Relaxed structures: amorphous Mg0.8Zr0.2O1.2 on GaN

The learned potential PET-MAD made the insulator by melting and quenching. DFT then relaxed each cell, the stacks only partly.

A periodic stack with two interfaces, and hydrogen caps where the channel is cut (Ga120H18Mg48N120O81Zr12), relaxed in r2SCAN:
399
Lattice="9.5674 5.5237 0 -9.5674 5.5237 0 0 0 46.4337" pbc="T T T"
Ga -1.595 2.758 0.033
Ga 1.592 2.757 0.012
Ga 3.173 5.525 0.047
Ga -4.776 8.271 0.049
Ga -1.587 8.268 0.005
Ga 6.399 5.514 0.055
Ga 0.01 11.027 0.066
N -4.785 4.593 0.627
N -1.594 4.607 0.626
N 1.583 4.597 0.637
N 4.78 4.601 0.647
N -3.182 7.344 0.641
N -6.382 7.351 0.624
N 0.013 7.353 0.609
N 3.193 7.362 0.629
N 6.378 7.36 0.644
N 1.605 10.109 0.643
N 0.003 1.836 0.655
N -1.588 10.102 0.663
Ga -3.193 1.845 2.592
Ga 0.001 1.842 2.601
Ga -4.785 4.602 2.576
Ga -1.593 4.608 2.584
Ga 1.59 4.604 2.591
Ga 4.782 4.604 2.602
Ga -6.38 7.358 2.583
Ga -3.186 7.36 2.594
Ga 0.007 7.364 2.568
Ga 3.189 7.371 2.579
Ga -1.593 10.122 2.607
Ga 1.601 10.121 2.585
N 0 0 3.237
N -4.784 2.762 3.237
N -1.595 2.762 3.237
N 1.595 2.762 3.237
N 4.784 2.762 3.237
N -6.378 5.524 3.237
N -3.189 5.524 3.237
N 0 5.524 3.237
N 3.189 5.524 3.237
N 6.378 5.524 3.237
N -1.595 8.286 3.237
N 1.595 8.286 3.237
Ga 0 0 5.194
Ga -4.784 2.762 5.194
Ga -1.595 2.762 5.194
Ga 1.595 2.762 5.194
Ga 4.784 2.762 5.194
Ga -6.378 5.524 5.194
Ga -3.189 5.524 5.194
Ga 0 5.524 5.194
Ga 3.189 5.524 5.194
Ga 6.378 5.524 5.194
Ga -1.595 8.286 5.194
Ga 1.595 8.286 5.194
N -3.189 1.841 5.835
N 0 1.841 5.835
N 3.189 1.841 5.835
N -7.973 4.603 5.835
N -4.784 4.603 5.835
N -1.595 4.603 5.835
N 1.595 4.603 5.835
N 4.784 4.603 5.835
N 7.973 4.603 5.835
N -3.189 7.365 5.835
N 0 7.365 5.835
N 3.189 7.365 5.835
Ga -3.189 1.841 7.791
Ga 0 1.841 7.791
Ga 3.189 1.841 7.791
Ga -7.973 4.603 7.791
Ga -4.784 4.603 7.791
Ga -1.595 4.603 7.791
Ga 1.595 4.603 7.791
Ga 4.784 4.603 7.791
Ga 7.973 4.603 7.791
Ga -3.189 7.365 7.791
Ga 0 7.365 7.791
Ga 3.189 7.365 7.791
N 0 0 8.432
N -4.784 2.762 8.432
N -1.595 2.762 8.432
N 1.595 2.762 8.432
N 4.784 2.762 8.432
N -6.378 5.524 8.432
N -3.189 5.524 8.432
N 0 5.524 8.432
N 3.189 5.524 8.432
N 6.378 5.524 8.432
N -1.595 8.286 8.432
N 1.595 8.286 8.432
Ga 0 0 10.389
Ga -4.784 2.762 10.389
Ga -1.595 2.762 10.389
Ga 1.595 2.762 10.389
Ga 4.784 2.762 10.389
Ga -6.378 5.524 10.389
Ga -3.189 5.524 10.389
Ga 0 5.524 10.389
Ga 3.189 5.524 10.389
Ga 6.378 5.524 10.389
Ga -1.595 8.286 10.389
Ga 1.595 8.286 10.389
N -3.189 1.841 11.029
N 0 1.841 11.029
N 3.189 1.841 11.029
N -7.973 4.603 11.029
N -4.784 4.603 11.029
N -1.595 4.603 11.029
N 1.595 4.603 11.029
N 4.784 4.603 11.029
N 7.973 4.603 11.029
N -3.189 7.365 11.029
N 0 7.365 11.029
N 3.189 7.365 11.029
H -3.189 1.841 12.049
H 0 1.841 12.049
H 3.189 1.841 12.049
H -7.973 4.603 12.049
H -1.595 4.603 12.049
H 4.784 4.603 12.049
H -3.189 7.365 12.049
H 0 7.365 12.049
H 3.189 7.365 12.049
H -3.189 1.841 16.009
H 0 1.841 16.009
H 3.189 1.841 16.009
H -7.973 4.603 16.009
H -1.595 4.603 16.009
H 4.784 4.603 16.009
H -3.189 7.365 16.009
H 0 7.365 16.009
H 3.189 7.365 16.009
N -3.189 1.841 17.029
N 0 1.841 17.029
N 3.189 1.841 17.029
N -7.973 4.603 17.029
N -4.784 4.603 17.029
N -1.595 4.603 17.029
N 1.595 4.603 17.029
N 4.784 4.603 17.029
N 7.973 4.603 17.029
N -3.189 7.365 17.029
N 0 7.365 17.029
N 3.189 7.365 17.029
Ga 0 0 17.669
Ga -4.784 2.762 17.669
Ga -1.595 2.762 17.669
Ga 1.595 2.762 17.669
Ga 4.784 2.762 17.669
Ga -6.378 5.524 17.669
Ga -3.189 5.524 17.669
Ga 0 5.524 17.669
Ga 3.189 5.524 17.669
Ga 6.378 5.524 17.669
Ga -1.595 8.286 17.669
Ga 1.595 8.286 17.669
N 0 0 19.626
N -4.784 2.762 19.626
N -1.595 2.762 19.626
N 1.595 2.762 19.626
N 4.784 2.762 19.626
N -6.378 5.524 19.626
N -3.189 5.524 19.626
N 0 5.524 19.626
N 3.189 5.524 19.626
N 6.378 5.524 19.626
N -1.595 8.286 19.626
N 1.595 8.286 19.626
Ga -3.189 1.841 20.266
Ga 0 1.841 20.266
Ga 3.189 1.841 20.266
Ga -7.973 4.603 20.266
Ga -4.784 4.603 20.266
Ga -1.595 4.603 20.266
Ga 1.595 4.603 20.266
Ga 4.784 4.603 20.266
Ga 7.973 4.603 20.266
Ga -3.189 7.365 20.266
Ga 0 7.365 20.266
Ga 3.189 7.365 20.266
N -3.189 1.841 22.223
N 0 1.841 22.223
N 3.189 1.841 22.223
N -7.973 4.603 22.223
N -4.784 4.603 22.223
N -1.595 4.603 22.223
N 1.595 4.603 22.223
N 4.784 4.603 22.223
N 7.973 4.603 22.223
N -3.189 7.365 22.223
N 0 7.365 22.223
N 3.189 7.365 22.223
Ga 0 0 22.863
Ga -4.784 2.762 22.863
Ga -1.595 2.762 22.863
Ga 1.595 2.762 22.863
Ga 4.784 2.762 22.863
Ga -6.378 5.524 22.863
Ga -3.189 5.524 22.863
Ga 0 5.524 22.863
Ga 3.189 5.524 22.863
Ga 6.378 5.524 22.863
Ga -1.595 8.286 22.863
Ga 1.595 8.286 22.863
N 0 0 24.82
N -4.784 2.762 24.82
N -1.595 2.762 24.82
N 1.595 2.762 24.82
N 4.784 2.762 24.82
N -6.378 5.524 24.82
N -3.189 5.524 24.82
N 0 5.524 24.82
N 3.189 5.524 24.82
N 6.378 5.524 24.82
N -1.595 8.286 24.82
N 1.595 8.286 24.82
Ga -3.19 1.843 25.477
Ga -0.003 1.844 25.468
Ga 3.189 1.843 25.466
Ga -7.972 4.61 25.462
Ga -4.78 4.605 25.478
Ga -1.601 4.603 25.474
Ga 1.598 4.604 25.466
Ga 4.782 4.607 25.471
Ga 7.968 4.609 25.466
Ga -3.194 7.362 25.47
Ga 0 7.367 25.462
Ga 3.193 7.365 25.466
N -3.201 1.853 27.422
N -0.015 1.851 27.41
N 3.183 1.854 27.406
N -7.975 4.623 27.411
N -4.774 4.617 27.426
N -1.609 4.617 27.429
N 1.59 4.615 27.416
N 4.765 4.624 27.412
N 7.954 4.617 27.416
N -3.2 7.372 27.422
N -0.003 7.38 27.429
N 3.186 7.377 27.414
Ga -0.013 0.012 28.047
Ga 1.583 2.765 28.044
Ga -0.008 5.518 28.016
Ga -1.619 8.304 28.021
Ga 1.609 8.312 28.007
Ga -4.791 2.776 28.076
Ga -1.608 2.769 28.075
Ga 4.769 2.785 28.05
Ga -6.368 5.542 28.057
Ga -3.195 5.54 28.107
Ga 3.179 5.541 28.082
Ga 6.353 5.539 28.073
O -1.611 2.775 29.917
O 1.561 2.768 29.888
O 4.76 2.814 29.889
O -6.347 5.549 29.897
O 6.315 5.532 29.92
O 9.545 5.511 29.896
O -0.006 5.563 29.91
O 3.138 5.579 29.933
O -1.598 8.294 29.91
O 1.605 8.338 29.907
O 4.745 8.305 29.923
O -3.177 5.579 29.975
Mg -0.019 1.838 30.772
Mg 3.169 1.905 30.775
Mg 4.72 4.626 30.846
Mg -7.947 4.723 30.765
Mg 7.905 4.696 30.828
Mg 6.329 7.377 30.839
Mg 1.611 4.543 30.852
Mg -4.731 4.598 30.855
Mg -1.664 4.564 30.934
Mg -3.327 7.405 30.862
Zr 0.031 7.383 30.894
Mg 3.252 7.378 30.895
O 1.538 0.936 32.137
O -3.216 3.562 32.142
O 3.15 3.752 32.137
O 7.952 6.411 32.137
O -6.436 3.837 32.228
O -0.028 3.763 32.183
O -5.08 6.614 32.172
O -1.422 6.576 32.204
O 1.554 6.613 32.189
O -3.205 9.129 32.21
O -0.078 9.164 32.156
O 4.799 6.478 32.285
Mg -1.65 2.729 33.076
Mg 1.543 2.879 33.25
Mg -0.099 0.075 33.272
Mg 4.659 2.844 33.336
Zr -6.413 5.584 33.367
Mg 3.269 5.585 33.352
Mg 6.415 5.642 33.401
Mg -4.629 2.833 33.454
Mg 1.546 8.39 33.471
Mg 0.122 5.529 33.589
Zr -1.711 8.204 33.554
O 0.01 1.841 34.365
O 1.777 4.646 34.426
O 7.876 4.555 34.428
O 3.213 7.584 34.429
O -8.168 4.807 34.494
O -0.042 7.547 34.499
O -2.889 1.93 34.615
O 2.948 1.906 34.588
O 4.593 4.492 34.627
O -4.937 4.913 34.577
O -3.311 7.455 34.587
O -1.346 4.469 34.731
Mg -3.042 5.45 34.928
Mg 1.457 1.022 35.801
Zr -0.908 2.853 35.781
Mg -0.297 9.69 35.856
Mg 6.147 3.614 35.961
Zr 2.932 3.989 35.968
Mg -5.158 6.435 36.071
Mg 6.085 6.898 36.398
Zr 3.047 7.784 36.359
O 0.901 3.145 36.643
O 4.46 2.826 36.769
O -3.513 5.476 36.929
O 3.225 5.874 36.887
O -1.693 8.662 36.929
O 0.038 0.247 37.009
O 4.805 8.268 37.048
O 1.345 8.586 37.141
O -6.711 6.144 37.212
O 6.004 5.186 37.31
O -2.079 2.41 37.438
Mg -0.292 7.664 37.709
Mg -7.971 4.902 38.006
Zr -3.391 4.032 38.233
Mg 3.613 2.097 38.429
Mg -1.093 0.864 38.512
O 2.686 3.936 38.5
Mg 0.82 3.436 38.594
Zr 4.505 5.083 38.631
Mg -2.411 9.06 38.743
O -1.686 4.543 39.439
O 5.267 3.411 39.504
O -0.921 7.757 39.513
O -0.068 2.136 39.702
O -4.697 4.042 39.666
O 7.922 4.998 39.776
O -8.102 4.762 39.907
O 5.18 6.454 39.868
O -6.342 6.893 40.148
Mg -1.436 6.194 40.47
Mg 1.338 1.098 40.582
Mg -6.181 4.932 40.65
Mg -0.151 9.368 40.576
Mg -1.37 3.137 40.924
Mg 4.39 2.579 41.133
Mg 6.582 5.513 41.13
Mg 4.95 8.13 41.155
O -2.969 3.375 42.163
O -6.079 3.652 42.212
O -0.048 3.591 42.376
O 6.231 3.704 42.358
O -1.636 6.363 42.37
O 1.631 6.392 42.448
O 7.946 6.387 42.443
O -4.765 6.602 42.439
O 1.528 0.907 42.507
O 3.269 3.657 42.473
O 4.96 6.412 42.492
O -0.034 9.194 42.48
Zr 1.531 4.658 43.254
Zr -3.129 7.284 43.387
Mg 0.097 7.429 43.425
Mg 3.174 7.496 43.436
Mg 1.61 10.026 43.428
Zr -0.066 1.687 43.478
Mg -1.668 4.523 43.492
Mg -4.849 4.564 43.549
Zr 4.798 4.702 43.542
Mg -3.161 1.887 43.598
Mg -6.423 7.256 43.596
Mg -1.479 10.04 43.563
O -6.391 5.477 44.547
O -3.203 5.499 44.536
O 0.007 5.456 44.526
O 1.642 8.282 44.533
O -1.572 2.746 44.611
O -4.752 2.758 44.554
O 1.548 2.753 44.575
O 3.148 5.463 44.593
O 6.417 5.457 44.633
O 9.54 5.516 44.648
O -1.645 8.236 44.578
O -4.729 8.292 44.616
Ga -6.384 5.497 46.381
Ga -3.198 5.502 46.426
Ga -0.002 5.516 46.388
Ga 1.609 8.283 46.363
Ga 4.784 8.277 46.385

A periodic stack with two interfaces, and hydrogen caps where the channel is cut (Ga120H18Mg48N120O81Zr12), relaxed in r2SCAN:
399
Lattice="9.5674 5.5237 0 -9.5674 5.5237 0 0 0 46.5318" pbc="T T T"
Ga -1.598 2.744 0.009
Ga 1.571 2.736 0.041
Ga -4.788 2.778 0.043
Ga -6.381 5.522 -0.002
Ga -3.2 5.53 0.011
Ga -0.001 5.517 0.03
Ga -1.57 8.268 0.033
Ga 1.596 8.276 0.011
N -1.604 4.595 0.645
N 1.606 4.595 0.637
N 4.785 4.596 0.612
N 7.965 4.599 0.63
N 3.192 7.344 0.638
N 6.37 7.343 0.632
N -6.368 7.368 0.629
N -3.197 7.376 0.633
N 1.592 10.124 0.639
N -0.016 1.819 0.664
N -4.79 4.614 0.663
N 0.013 7.354 0.672
Ga -0.004 1.837 2.598
Ga -7.974 4.605 2.584
Ga -4.785 4.607 2.599
Ga -1.597 4.602 2.59
Ga 1.599 4.605 2.588
Ga 4.784 4.602 2.573
Ga 7.971 4.606 2.582
Ga -6.373 7.366 2.582
Ga -3.193 7.368 2.584
Ga 0.003 7.365 2.604
Ga 3.188 7.36 2.587
Ga 6.379 7.36 2.584
N 0 0 3.237
N -4.784 2.762 3.237
N -1.595 2.762 3.237
N 1.595 2.762 3.237
N 4.784 2.762 3.237
N -6.378 5.524 3.237
N -3.189 5.524 3.237
N 0 5.524 3.237
N 3.189 5.524 3.237
N 6.378 5.524 3.237
N -1.595 8.286 3.237
N 1.595 8.286 3.237
Ga 0 0 5.194
Ga -4.784 2.762 5.194
Ga -1.595 2.762 5.194
Ga 1.595 2.762 5.194
Ga 4.784 2.762 5.194
Ga -6.378 5.524 5.194
Ga -3.189 5.524 5.194
Ga 0 5.524 5.194
Ga 3.189 5.524 5.194
Ga 6.378 5.524 5.194
Ga -1.595 8.286 5.194
Ga 1.595 8.286 5.194
N -3.189 1.841 5.835
N 0 1.841 5.835
N 3.189 1.841 5.835
N -7.973 4.603 5.835
N -4.784 4.603 5.835
N -1.595 4.603 5.835
N 1.595 4.603 5.835
N 4.784 4.603 5.835
N 7.973 4.603 5.835
N -3.189 7.365 5.835
N 0 7.365 5.835
N 3.189 7.365 5.835
Ga -3.189 1.841 7.792
Ga 0 1.841 7.792
Ga 3.189 1.841 7.792
Ga -7.973 4.603 7.792
Ga -4.784 4.603 7.792
Ga -1.595 4.603 7.792
Ga 1.595 4.603 7.792
Ga 4.784 4.603 7.792
Ga 7.973 4.603 7.792
Ga -3.189 7.365 7.792
Ga 0 7.365 7.792
Ga 3.189 7.365 7.792
N 0 0 8.432
N -4.784 2.762 8.432
N -1.595 2.762 8.432
N 1.595 2.762 8.432
N 4.784 2.762 8.432
N -6.378 5.524 8.432
N -3.189 5.524 8.432
N 0 5.524 8.432
N 3.189 5.524 8.432
N 6.378 5.524 8.432
N -1.595 8.286 8.432
N 1.595 8.286 8.432
Ga 0 0 10.389
Ga -4.784 2.762 10.389
Ga -1.595 2.762 10.389
Ga 1.595 2.762 10.389
Ga 4.784 2.762 10.389
Ga -6.378 5.524 10.389
Ga -3.189 5.524 10.389
Ga 0 5.524 10.389
Ga 3.189 5.524 10.389
Ga 6.378 5.524 10.389
Ga -1.595 8.286 10.389
Ga 1.595 8.286 10.389
N -3.189 1.841 11.029
N 0 1.841 11.029
N 3.189 1.841 11.029
N -7.973 4.603 11.029
N -4.784 4.603 11.029
N -1.595 4.603 11.029
N 1.595 4.603 11.029
N 4.784 4.603 11.029
N 7.973 4.603 11.029
N -3.189 7.365 11.029
N 0 7.365 11.029
N 3.189 7.365 11.029
H -3.189 1.841 12.049
H 0 1.841 12.049
H 3.189 1.841 12.049
H -7.973 4.603 12.049
H -1.595 4.603 12.049
H 4.784 4.603 12.049
H -3.189 7.365 12.049
H 0 7.365 12.049
H 3.189 7.365 12.049
H -3.189 1.841 16.009
H 0 1.841 16.009
H 3.189 1.841 16.009
H -7.973 4.603 16.009
H -1.595 4.603 16.009
H 4.784 4.603 16.009
H -3.189 7.365 16.009
H 0 7.365 16.009
H 3.189 7.365 16.009
N -3.189 1.841 17.029
N 0 1.841 17.029
N 3.189 1.841 17.029
N -7.973 4.603 17.029
N -4.784 4.603 17.029
N -1.595 4.603 17.029
N 1.595 4.603 17.029
N 4.784 4.603 17.029
N 7.973 4.603 17.029
N -3.189 7.365 17.029
N 0 7.365 17.029
N 3.189 7.365 17.029
Ga 0 0 17.669
Ga -4.784 2.762 17.669
Ga -1.595 2.762 17.669
Ga 1.595 2.762 17.669
Ga 4.784 2.762 17.669
Ga -6.378 5.524 17.669
Ga -3.189 5.524 17.669
Ga 0 5.524 17.669
Ga 3.189 5.524 17.669
Ga 6.378 5.524 17.669
Ga -1.595 8.286 17.669
Ga 1.595 8.286 17.669
N 0 0 19.626
N -4.784 2.762 19.626
N -1.595 2.762 19.626
N 1.595 2.762 19.626
N 4.784 2.762 19.626
N -6.378 5.524 19.626
N -3.189 5.524 19.626
N 0 5.524 19.626
N 3.189 5.524 19.626
N 6.378 5.524 19.626
N -1.595 8.286 19.626
N 1.595 8.286 19.626
Ga -3.189 1.841 20.266
Ga 0 1.841 20.266
Ga 3.189 1.841 20.266
Ga -7.973 4.603 20.266
Ga -4.784 4.603 20.266
Ga -1.595 4.603 20.266
Ga 1.595 4.603 20.266
Ga 4.784 4.603 20.266
Ga 7.973 4.603 20.266
Ga -3.189 7.365 20.266
Ga 0 7.365 20.266
Ga 3.189 7.365 20.266
N -3.189 1.841 22.223
N 0 1.841 22.223
N 3.189 1.841 22.223
N -7.973 4.603 22.223
N -4.784 4.603 22.223
N -1.595 4.603 22.223
N 1.595 4.603 22.223
N 4.784 4.603 22.223
N 7.973 4.603 22.223
N -3.189 7.365 22.223
N 0 7.365 22.223
N 3.189 7.365 22.223
Ga 0 0 22.863
Ga -4.784 2.762 22.863
Ga -1.595 2.762 22.863
Ga 1.595 2.762 22.863
Ga 4.784 2.762 22.863
Ga -6.378 5.524 22.863
Ga -3.189 5.524 22.863
Ga 0 5.524 22.863
Ga 3.189 5.524 22.863
Ga 6.378 5.524 22.863
Ga -1.595 8.286 22.863
Ga 1.595 8.286 22.863
N 0 0 24.82
N -4.784 2.762 24.82
N -1.595 2.762 24.82
N 1.595 2.762 24.82
N 4.784 2.762 24.82
N -6.378 5.524 24.82
N -3.189 5.524 24.82
N 0 5.524 24.82
N 3.189 5.524 24.82
N 6.378 5.524 24.82
N -1.595 8.286 24.82
N 1.595 8.286 24.82
Ga -3.19 1.842 25.445
Ga -1.596 4.605 25.448
Ga 0.002 1.838 25.482
Ga 3.189 1.85 25.46
Ga -7.978 4.612 25.46
Ga -4.779 4.607 25.467
Ga 1.602 4.592 25.458
Ga 4.776 4.598 25.461
Ga -3.186 7.371 25.485
Ga -0.007 7.372 25.467
Ga 3.189 7.364 25.46
Ga -1.586 10.125 25.482
N -0.009 1.835 27.438
N 3.194 1.864 27.396
N -7.979 4.637 27.407
N -4.763 4.618 27.424
N -1.581 4.619 27.383
N 1.622 4.569 27.4
N 4.757 4.595 27.414
N 7.981 4.61 27.447
N -0.008 7.388 27.424
N 3.183 7.368 27.422
N 6.364 7.36 27.386
N -3.181 7.39 27.451
Ga -4.777 2.766 28.025
Ga -1.615 2.777 28.013
Ga 0.041 5.515 27.968
Ga 3.171 5.523 28.049
Ga 6.355 5.515 27.979
Ga -6.374 5.56 28.002
Ga 1.591 8.325 28
Ga 0.003 0.008 28.135
Ga 1.595 2.73 28.104
Ga -3.149 5.544 28.065
Ga -4.793 8.278 28.078
Ga -1.598 8.307 28.144
O -1.749 2.827 29.84
O 0.174 5.487 29.792
O 6.228 5.465 29.833
O -6.336 5.632 29.835
O 1.575 2.61 29.948
O -4.776 2.781 29.894
O -3.074 5.522 29.92
O 1.592 8.406 29.864
O 4.723 2.791 29.95
O 3.131 5.571 29.952
O -1.544 8.349 30.017
O 0.018 11.024 30.014
Mg -4.769 4.72 30.566
Mg -1.392 4.659 30.667
Mg -0.02 7.217 30.656
Mg 6.367 7.255 30.727
Mg -7.825 4.807 30.815
Mg -0.236 1.931 30.883
Mg 1.491 4.343 30.927
Mg 7.843 4.748 30.86
Mg -6.407 7.332 31.006
Zr 4.768 4.506 31.105
Zr 3.035 7.434 31.083
Mg -2.988 7.215 31.235
O -6.177 3.736 31.921
O -0.105 3.678 31.91
O 7.813 6.507 31.885
O 4.671 6.516 32.048
O 3.178 3.72 32.096
O 6.332 3.748 32.112
O -4.594 6.154 32.138
O -1.32 6.339 32.091
O 1.389 7.104 32.154
O -7.454 6.07 32.443
Mg -0.806 4.714 33.35
Zr -5.738 5.122 33.352
Mg -0.164 7.361 33.407
Mg -1.733 1.603 33.682
Mg 4.678 7.143 33.922
O -2.153 3.54 34.134
Mg 3.077 3.963 34.051
Mg 6.479 3.99 34.061
Mg 1.443 1.276 34.217
O -1.412 8.537 34.462
O -4.946 3.532 34.614
O -0.353 0.621 34.713
O 6.25 6.028 34.733
O 1.552 3.103 34.77
O 3.234 5.844 34.754
O -0.105 5.934 34.79
O -6.416 5.949 35.052
O 4.813 3.569 35.181
O 1.423 8.494 35.241
Mg -0.097 9.799 35.171
O -3.294 6.138 35.753
Mg -1.537 7.032 35.804
Zr -3.042 4.124 35.892
Zr 1.598 6.553 35.942
Mg -5.086 7.189 35.982
Mg 0.281 3.417 36.131
Mg -6.359 3.806 36.197
Mg 7.714 6.241 36.243
Zr 4.673 5.423 36.335
O -1.587 2.641 36.544
O 3.351 7.164 36.951
O -1.02 10.126 36.984
O 1.192 4.955 37.21
O -4.535 3.925 37.314
O -0.122 7.324 37.278
O 6.091 6.362 37.489
O -7.681 4.522 37.559
O -5.945 7.404 37.706
O 0.717 2.306 37.814
O -1.836 4.765 37.8
Mg 2.403 3.469 37.908
O 4.034 4.606 37.942
Zr 0.244 9.143 38.056
Mg -7.512 6.344 38.246
Mg 4.719 7.759 38.241
Zr -1.119 2.784 38.62
Mg -0.228 5.812 38.636
Mg -3.62 5.042 38.734
Mg 6.39 5.606 39.348
Mg -4.916 8.085 39.321
Mg 3.143 5.517 39.603
O -1.528 1.189 39.797
O -3.221 9.18 39.809
O 2.904 3.563 39.941
O 4.741 6.654 39.922
O -3.127 3.558 40.049
O -4.519 6.237 40.009
O 1.428 6.489 39.967
O -0.14 3.759 40.127
O -0.014 9.198 40.072
O -7.899 6.359 40.191
O -1.454 6.481 40.213
O 3.271 9.088 40.193
Mg -6.2 5.538 41.044
Zr -1.88 8.333 41.02
Mg 9.561 5.521 41.149
Zr 1.615 2.691 41.204
Zr -4.673 2.757 41.238
Zr 1.678 8.19 41.178
Mg -3.09 5.591 41.347
Mg -1.641 2.794 41.432
Mg -0.019 5.475 41.374
O -0.099 1.744 42.322
O -4.743 4.625 42.362
O 0.209 7.294 42.421
O 3.258 7.507 42.436
O -1.482 9.902 42.35
O 1.552 9.959 42.369
O 2.975 1.809 42.469
O -3.249 1.995 42.515
O 1.431 4.362 42.479
O -1.62 4.601 42.487
O -2.966 7.373 42.464
Mg 7.962 6.404 43.717
Mg -4.827 6.462 43.724
Mg 0.039 9.159 43.745
Mg 3.006 3.564 43.842
Mg -6.405 3.717 43.821
Mg -3.159 3.74 43.845
Mg -0.051 3.68 43.839
Mg -8.01 6.379 43.785
Mg -1.581 6.391 43.824
Mg 1.592 6.4 43.813
Mg -3.017 9.082 43.834
Mg 4.811 6.592 43.894
O 4.776 2.807 44.583
O 3.238 5.477 44.596
O 6.349 5.461 44.59
O -1.61 2.716 44.693
O 1.495 2.68 44.735
O -4.792 2.843 44.728
O -6.39 5.532 44.673
O 0.013 5.506 44.717
O -3.229 5.567 44.695
O -1.499 8.222 44.723
O 1.626 8.248 44.7
O -0.03 11.003 44.657
Ga 4.784 2.763 46.481
Ga 3.194 5.509 46.5
Ga 6.378 5.507 46.491
Ga -0.006 11.035 46.512
